Relaxed surfaces of ZrNbGa6 (P4/mmm)

Miller indices refer to the conventional cell with roughly a = 3.9 Å, c = 9.0 Å. A slab's termination, or an adsorbate's site, needn't be the most stable one. Unless it was free, the lattice is the bulk crystal's, which may come from another functional.

A (101) slab (36 Ga, 6 Nb and 6 Zr atoms), relaxed in r2SCAN:
48
Lattice="7.6593 0 0 0 9.7295 0 0 0 25.5615" pbc="T T F"
Ga 1.939 0.272 7.739
Ga 7.628 4.448 7.714
Ga 3.909 1.635 8.389
Ga 7.578 1.551 8.393
Ga 1.866 6.075 8.383
Ga 5.787 6.174 8.356
Zr 0.084 8.242 9.143
Zr 3.748 8.218 9.135
Nb 1.892 3.322 9.396
Nb 5.768 3.342 9.399
Ga 5.724 0.517 9.947
Ga 3.839 5.28 9.887
Ga 7.646 5.36 10.219
Ga 1.932 0.59 10.296
Ga 5.745 7.453 10.909
Ga 3.84 2.577 11.045
Ga 1.915 7.365 10.964
Ga 7.649 2.536 11.057
Ga 1.938 4.62 11.897
Ga 5.725 4.62 11.911
Ga 3.871 9.533 11.876
Ga 7.616 9.533 11.86
Nb 5.746 1.836 12.769
Nb 1.916 1.864 12.793
Zr 0.001 6.726 12.806
Zr 3.83 6.703 12.755
Ga 0.042 3.897 13.686
Ga 3.786 3.897 13.701
Ga 1.895 8.809 13.651
Ga 5.768 8.81 13.664
Ga 0.01 1.123 14.517
Ga 3.82 1.164 14.505
Ga 5.745 6.065 14.597
Ga 1.915 5.977 14.652
Ga 5.761 3.11 15.265
Ga 3.817 8.069 15.343
Ga 1.894 3.183 15.615
Ga 0.009 8.149 15.674
Nb 1.938 0.358 16.162
Nb 5.722 0.377 16.165
Zr 3.914 5.188 16.418
Zr 7.578 5.211 16.426
Ga 0.08 2.065 17.173
Ga 3.748 2.149 17.169
Ga 1.958 7.256 17.206
Ga 5.696 7.354 17.178
Ga 5.769 3.428 17.822
Ga 3.799 8.981 17.848

A (111) slab (48 Ga, 8 Nb and 8 Zr atoms), relaxed in r2SCAN:
64
Lattice="5.4159 0 0 0 18.69 0 0 0 25.3671" pbc="T T F"
Ga 0 18.663 7.47
Zr 2.708 17.825 7.644
Ga 1.424 15.2 8.285
Ga 3.992 15.2 8.285
Ga 1.318 5.861 8.353
Ga 4.098 5.861 8.353
Ga 2.708 3.481 8.567
Ga 0 12.792 8.572
Nb 0 3.512 8.977
Nb 2.708 12.826 9.009
Ga 1.414 1.097 9.31
Ga 4.002 1.097 9.31
Ga 0 8.08 9.438
Ga 1.381 10.427 9.433
Ga 4.035 10.427 9.433
Zr 2.708 7.768 9.942
Zr 0 17.061 10.036
Ga 2.708 17.052 10.214
Ga 1.362 5.123 10.837
Ga 4.054 5.123 10.837
Ga 1.349 14.49 10.821
Ga 4.067 14.49 10.821
Ga 0 2.652 11.43
Nb 2.708 2.688 11.403
Nb 0 12.056 11.381
Ga 2.708 11.985 11.466
Ga 1.347 0.208 11.947
Ga 4.069 0.208 11.947
Ga 1.336 9.574 11.966
Ga 4.08 9.574 11.966
Zr 0 7.037 12.516
Ga 2.708 7.034 12.626
Ga 0 16.293 12.742
Zr 2.708 16.29 12.851
Ga 1.361 4.428 13.42
Ga 4.055 4.428 13.42
Ga 1.372 13.753 13.401
Ga 4.044 13.753 13.401
Ga 2.708 1.985 13.937
Ga 0 11.342 13.901
Nb 0 1.949 13.965
Nb 2.708 11.271 13.986
Ga 1.359 8.836 14.546
Ga 4.057 8.836 14.546
Ga 1.346 18.204 14.53
Ga 4.07 18.204 14.53
Ga 0 6.275 15.154
Zr 2.708 6.266 15.332
Zr 0 15.559 15.425
Ga 1.327 12.9 15.934
Ga 4.089 12.9 15.934
Ga 2.708 15.247 15.929
Ga 1.294 3.539 16.057
Ga 4.121 3.539 16.057
Nb 2.708 1.125 16.39
Nb 0 10.5 16.358
Ga 0 1.155 16.8
Ga 2.708 10.535 16.795
Ga 1.39 17.466 17.014
Ga 4.026 17.466 17.014
Ga 1.284 8.127 17.083
Ga 4.132 8.127 17.083
Zr 0 5.502 17.723
Ga 2.708 4.664 17.897

A (001) slab (12 Ga, 2 Nb and 2 Zr atoms), relaxed in r2SCAN with the first 8 atoms held:
16
Lattice="3.8296 0 0 0 3.8296 0 0 0 30.7019" pbc="T T F"
Zr 0 0 11.972
Ga 1.915 1.915 11.972
Ga 1.915 0 14.258
Ga 0 1.915 14.258
Ga 0 0 16.444
Nb 1.915 1.915 16.444
Ga 1.915 0 18.63
Ga 0 1.915 18.63
Ga 0 0 7.175
Nb 1.915 1.915 7.585
Ga 1.915 0 9.625
Ga 0 1.915 9.625
Zr 0 0 20.89
Ga 1.915 1.915 21.15
Ga 1.915 0 23.273
Ga 0 1.915 23.273

A (113) slab (72 Ga, 12 Nb and 12 Zr atoms), relaxed in r2SCAN:
96
Lattice="5.4159 0 0 0 24.1656 0 0 0 27.0271" pbc="T T F"
Ga 0 22.996 7.564
Zr 2.708 22.425 7.671
Ga 1.405 13.185 7.884
Ga 4.011 13.185 7.884
Ga 1.426 0.921 8.082
Ga 3.99 0.921 8.082
Ga 0 3.377 8.325
Ga 2.708 15.582 8.333
Nb 2.708 3.231 8.721
Nb 0 15.408 8.686
Ga 2.708 20 8.776
Ga 1.262 17.863 8.903
Ga 4.154 17.863 8.903
Ga 1.431 5.7 9.008
Ga 3.985 5.7 9.008
Zr 0 20.609 9.328
Zr 2.708 8.41 9.61
Ga 0 9.037 9.719
Ga 1.436 11.156 9.721
Ga 3.98 11.156 9.721
Ga 1.374 23.114 10.078
Ga 4.042 23.114 10.078
Ga 0 13.407 10.388
Ga 2.708 1.393 10.579
Nb 0 1.496 10.565
Nb 2.708 13.616 10.571
Ga 1.348 3.955 11.041
Ga 4.068 3.955 11.041
Ga 1.352 16.089 10.984
Ga 4.064 16.089 10.984
Ga 0 18.673 11.348
Zr 0 6.673 11.353
Zr 2.708 18.723 11.437
Ga 2.708 6.52 11.515
Ga 1.358 21.29 11.97
Ga 4.058 21.29 11.97
Ga 1.382 9.215 12.101
Ga 4.034 9.215 12.101
Ga 2.708 11.641 12.374
Nb 0 11.733 12.483
Ga 0 23.838 12.518
Nb 2.708 23.828 12.573
Ga 1.346 14.269 12.977
Ga 4.07 14.269 12.977
Ga 1.363 2.182 13.06
Ga 4.053 2.182 13.06
Ga 2.708 16.829 13.467
Zr 0 16.911 13.473
Zr 2.708 4.772 13.554
Ga 0 4.854 13.56
Ga 1.362 7.414 14.05
Ga 4.054 7.414 14.05
Ga 1.345 19.501 13.967
Ga 4.071 19.501 13.967
Nb 2.708 9.95 14.544
Nb 0 22.02 14.454
Ga 2.708 22.01 14.509
Ga 0 10.042 14.653
Ga 1.326 12.467 14.927
Ga 4.09 12.467 14.927
Ga 1.35 0.393 15.057
Ga 4.066 0.393 15.057
Ga 0 15.163 15.512
Zr 0 2.96 15.59
Ga 2.708 3.009 15.68
Zr 2.708 15.01 15.674
Ga 1.356 5.594 16.043
Ga 4.06 5.594 16.043
Ga 1.36 17.728 15.986
Ga 4.056 17.728 15.986
Ga 0 20.289 16.448
Nb 0 8.067 16.456
Nb 2.708 20.187 16.462
Ga 2.708 8.275 16.639
Ga 1.334 22.735 16.95
Ga 4.082 22.735 16.95
Ga 1.272 10.527 17.306
Ga 4.144 10.527 17.306
Ga 2.708 12.646 17.308
Zr 0 13.273 17.417
Zr 2.708 1.073 17.699
Ga 1.277 15.983 18.019
Ga 4.139 15.983 18.019
Ga 1.446 3.819 18.124
Ga 3.97 3.819 18.124
Ga 0 1.683 18.251
Nb 2.708 6.275 18.341
Nb 0 18.452 18.306
Ga 0 6.101 18.694
Ga 2.708 18.305 18.702
Ga 1.282 20.762 18.945
Ga 4.134 20.762 18.945
Ga 1.303 8.498 19.143
Ga 4.113 8.498 19.143
Zr 0 23.424 19.356
Ga 2.708 22.852 19.463
